Relaxed surfaces of TlAs4O6Br (P6/mmm)

Miller indices refer to the conventional cell with roughly a = 5.4 Å, c = 9.6 Å. A slab's termination, or an adsorbate's site, needn't be the most stable one. Unless it was free, the lattice is the bulk crystal's, which may come from another functional.

A (0001) slab (24 As, 6 Br, 36 O and 6 Tl atoms), relaxed in r2SCAN+rVV10 with the first 26 atoms held:
72
Lattice="5.3083 0 0 0 9.1943 0 0 0 41.5108" pbc="T T F"
Br 0 0 16.237
Br 2.654 4.597 16.237
As 2.654 1.532 18.074
As 0 3.065 18.074
As 0 6.13 18.074
As 2.654 7.662 18.074
O 2.654 0 19.064
O 1.327 2.299 19.064
O 3.981 2.299 19.064
O 0 4.597 19.064
O 1.327 6.896 19.064
O 3.981 6.896 19.064
Tl 0 0 20.755
Tl 2.654 4.597 20.755
O 2.654 0 22.447
O 1.327 2.299 22.447
O 3.981 2.299 22.447
O 0 4.597 22.447
O 1.327 6.896 22.447
O 3.981 6.896 22.447
As 2.654 1.532 23.437
As 0 3.065 23.437
As 0 6.13 23.437
As 2.654 7.662 23.437
Br 0 0 25.274
Br 2.654 4.597 25.274
Br 0 0 7.987
As 2.654 1.514 9.149
As 2.654 7.68 9.149
As 0 3.044 9.173
As 0 6.15 9.173
O 2.654 0 10.134
O 1.349 2.338 10.126
O 3.959 2.338 10.126
O 0 4.597 10.114
O 1.349 6.857 10.126
O 3.959 6.857 10.126
Tl 0 0 11.711
Tl 2.654 4.597 11.86
O 2.654 0 13.427
O 1.328 2.301 13.437
O 3.981 2.301 13.437
O 0 4.597 13.446
O 1.328 6.894 13.437
O 3.981 6.894 13.437
As 2.654 1.528 14.397
As 0 3.06 14.406
As 0 6.134 14.406
As 2.654 7.667 14.397
As 2.654 1.537 27.105
As 0 3.07 27.113
As 0 6.125 27.113
As 2.654 7.657 27.105
O 2.654 0 28.065
O 1.326 2.297 28.074
O 3.982 2.297 28.074
O 0 4.597 28.083
O 1.326 6.898 28.074
O 3.982 6.898 28.074
Tl 0 0 29.651
Tl 2.654 4.597 29.8
O 2.654 0 31.397
O 1.305 2.259 31.384
O 4.004 2.259 31.384
O 0 4.597 31.377
O 1.305 6.935 31.384
O 4.004 6.935 31.384
As 2.654 1.553 32.338
As 2.654 7.641 32.338
As 0 3.083 32.362
As 0 6.112 32.362
Br 2.654 4.597 33.523
